Relaxed surfaces of LiGaO2 (R-3m)

Miller indices refer to the conventional cell with roughly a = 2.9 Å, c = 14.4 Å. A slab's termination, or an adsorbate's site, needn't be the most stable one. Unless it was free, the lattice is the bulk crystal's, which may come from another functional.

A (10-14) slab (7 Ga, 7 Li and 14 O atoms), relaxed in r2SCAN:
28
Lattice="2.9076 0 0 0 5.8596 0 0 0 26.583" pbc="T T F"
O 0 3.128 7.001
Li 1.454 1.575 7.075
Ga 1.454 4.366 7.192
O 0 5.761 7.153
O 1.454 4.534 9.146
Ga 0 0.047 9.151
O 1.454 1.408 9.217
Li 0 2.963 9.189
O 0 0.132 11.153
Ga 1.454 1.483 11.229
Li 1.454 4.416 11.223
O 0 2.847 11.297
O 1.454 1.566 13.225
Li 0 0 13.292
Ga 0 2.93 13.292
O 1.454 4.294 13.358
O 0 3.012 15.286
Li 1.454 1.443 15.36
Ga 1.454 4.377 15.354
O 0 5.728 15.43
O 1.454 1.325 17.437
Li 0 2.897 17.394
O 1.454 4.451 17.366
Ga 0 5.813 17.432
O 0 0.099 19.43
Ga 1.454 1.494 19.391
Li 1.454 4.285 19.508
O 0 2.732 19.582

A (10-17) slab (14 Ga, 14 Li and 28 O atoms), relaxed in r2SCAN:
56
Lattice="5.8153 0 0 -1.4538 7.5885 0 0 0 25.215" pbc="T T F"
Li 4.361 7.157 7.149
O 2.952 5.948 7.538
O -0.041 5.955 7.54
Ga 1.455 4.708 7.933
Ga 4.365 4.622 8.012
O 0.022 3.412 8.117
O 2.892 3.416 8.14
Li 4.305 2.015 8.669
Li 1.478 2.071 8.663
O -0.003 0.444 9.021
O 2.912 0.473 9.134
Ga 0.019 6.729 9.384
Ga 2.892 6.722 9.39
O 1.454 5.398 9.774
O 4.364 5.394 9.808
Li 0.014 3.916 10.278
Li 2.894 3.925 10.277
O 1.447 2.419 10.707
O 4.368 2.418 10.7
Ga 0 1.079 10.995
Ga 2.907 1.077 11.008
O -0.014 7.352 11.299
O 2.922 7.35 11.305
Li 1.445 5.855 11.812
Li 4.37 5.86 11.793
O 0.004 4.36 12.313
O 2.904 4.357 12.315
Ga 1.45 3.025 12.614
Ga 4.365 3.034 12.601
O -0.004 1.7 12.902
O 2.911 1.702 12.9
Li 1.445 0.2 13.422
Li 4.371 0.204 13.403
O 1.44 6.298 13.91
O 4.375 6.296 13.916
Ga 0 4.98 14.22
Ga 2.908 4.982 14.207
O 1.447 3.641 14.516
O 4.369 3.64 14.508
Li -0.014 2.143 14.937
Li 2.921 2.134 14.938
O 1.452 0.665 15.407
O 4.361 0.662 15.441
Ga 1.469 6.926 15.826
Ga 4.343 6.919 15.832
O 2.904 5.587 16.081
O 0.003 5.615 16.194
Li 1.51 4.044 16.546
Li 4.337 3.988 16.552
O -0.022 2.648 17.099
O 2.923 2.643 17.075
Ga 1.45 1.437 17.203
Ga 4.36 1.352 17.282
O 0.041 0.105 17.675
O 2.864 0.111 17.677
Li 0 6.491 18.066
